Relaxed surfaces of C10H17 (P-1)

Miller indices refer to the conventional cell with roughly a = 6.7 Å, b = 8.3 Å, c = 8.8 Å, alpha = 79.9°, beta = 104.0°, gamma = 73.9°. A slab's termination, or an adsorbate's site, needn't be the most stable one. Unless it was free, the lattice is the bulk crystal's, which may come from another functional.

A (120) slab (60 C and 102 H atoms), relaxed in r2SCAN+rVV10 with the first 54 atoms held:
162
Lattice="8.8349 0 0 4.0072 12.822 0 0 0 22.2469" pbc="T T F"
H 5.979 6.449 10.144
H 8.183 2.664 10.234
H 1.554 3.95 10.214
H 3.788 5.19 10.164
H 10.368 6.679 10.225
H 8.133 7.757 10.151
H 10.208 11.704 10.203
H 8.219 0.17 10.341
H 5.996 1.363 10.269
H 3.736 2.69 10.336
H 5.949 3.957 10.286
H 8.166 5.253 10.262
H 10.242 9.199 10.307
H 1.539 1.444 10.35
H 3.773 0.185 10.472
H 3.481 10.613 10.562
H 5.606 11.836 10.575
C 8.268 12.142 10.924
C 3.966 9.744 11.007
C 6.106 10.964 10.998
C 6.33 0.789 11.144
C 8.501 2.138 11.144
C 1.868 3.421 11.124
C 5.605 4.574 11.123
C 4.087 4.672 11.086
C 6.289 5.931 11.061
C 7.808 5.858 11.103
C 8.458 7.231 11.058
C 9.979 7.206 11.103
C 9.753 12.205 11.07
C 7.85 0.764 11.188
C 1.185 2.064 11.186
C 3.387 3.323 11.161
C 10.563 8.613 11.177
C 5.375 9.853 11.249
C 7.515 11.073 11.24
C 3.213 8.675 11.323
H 5.875 8.982 11.672
H 8 10.204 11.685
H 3.701 7.81 11.775
H 3.738 5.306 11.911
H 5.935 6.551 11.897
H 8.089 7.825 11.906
H 10.074 11.618 11.94
H 5.941 1.316 12.022
H 8.143 2.742 11.985
H 1.525 4.039 11.961
H 5.92 4.045 12.033
H 8.126 5.331 12.013
H 10.313 6.632 11.978
H 10.108 9.113 12.044
H 8.176 0.238 12.096
H 1.495 1.546 12.103
H 3.686 2.805 12.083
H 2.948 6.537 6.373
H 5.244 0.056 6.548
H 0.794 0.176 6.458
H 3.031 1.553 6.495
H 9.368 7.667 6.495
H 7.077 11.562 6.543
H 11.437 11.69 6.496
H 7.431 1.385 6.572
H 9.623 2.685 6.573
H 4.94 7.799 6.62
H 11.542 9.002 6.606
H 4.886 10.291 6.598
H 9.267 10.353 6.624
H 2.964 4.055 6.676
H 7.187 6.537 6.699
H 7.084 9.058 6.684
H 5.062 5.334 6.752
C 9.832 6.886 7.096
C 5.517 4.524 7.32
C 7.662 5.734 7.261
C 2.476 6.967 7.27
C 0.481 0.706 7.365
C 7.795 0.782 7.412
C 2.667 2.039 7.407
C 1.143 2.076 7.413
C 3.044 8.375 7.44
C 11.123 12.24 7.391
C 9.603 12.321 7.426
C 3.261 3.44 7.532
C 9.061 5.88 7.546
C 4.567 8.36 7.487
C 5.21 9.739 7.489
C 6.731 9.675 7.521
C 7.402 11.04 7.451
C 8.922 10.96 7.472
C 6.915 4.663 7.618
C 4.74 3.503 7.722
H 9.525 5.088 8.134
H 2.795 6.329 8.101
H 0.842 0.098 8.205
H 3.02 1.42 8.241
H 7.388 3.854 8.174
H 11.479 11.644 8.242
H 5.28 0.087 8.297
H 7.491 1.318 8.32
H 9.645 2.597 8.32
H 5.196 2.693 8.293
H 7.062 11.652 8.294
H 2.787 3.911 8.406
H 4.897 7.802 8.373
H 11.483 8.834 8.352
H 7.051 9.16 8.436
H 4.852 10.311 8.351
H 9.241 10.421 8.375
H 4.687 4.084 13.841
H 4.43 11.657 13.811
H 2.577 0.193 13.874
H 6.664 5.399 13.927
H 8.818 6.677 13.927
H 11.075 10.396 13.872
H 6.629 10.506 13.896
H 8.833 11.983 13.895
H 2.278 5.302 13.954
H 4.454 6.575 14.006
H 6.632 7.897 14.042
H 11.028 7.908 13.95
H 4.419 9.165 13.953
H 8.837 9.174 14.004
H 4.679 1.667 14.146
H 6.784 2.908 14.113
H 8.921 4.142 14.073
C 2.734 4.493 14.525
C 9.394 3.332 14.629
C 7.248 2.116 14.701
C 4.213 4.555 14.715
C 4.75 11.142 14.726
C 6.331 5.919 14.834
C 4.807 5.956 14.84
C 8.514 7.214 14.835
C 10.713 8.496 14.821
C 4.079 9.777 14.795
C 11.394 9.858 14.775
C 6.272 11.079 14.758
C 8.437 12.442 14.806
C 6.914 12.458 14.76
C 1.957 3.471 14.927
C 6.993 7.289 14.882
C 9.193 8.577 14.856
C 4.997 1.028 14.977
C 8.647 2.262 14.986
C 6.477 1.11 15.151
H 9.122 1.459 15.548
H 2.412 2.661 15.495
H 2.534 0.196 15.627
H 4.51 3.941 15.571
H 6.596 10.526 15.649
H 11.05 10.464 15.623
H 4.397 11.759 15.563
H 8.774 11.815 15.641
H 6.686 5.31 15.674
H 8.878 6.61 15.675
H 11.065 7.94 15.698
H 4.404 9.255 15.704
H 6.941 0.328 15.752
H 4.443 6.442 15.752
H 6.68 7.82 15.789
H 8.879 9.127 15.751
H 4.526 1.458 15.874
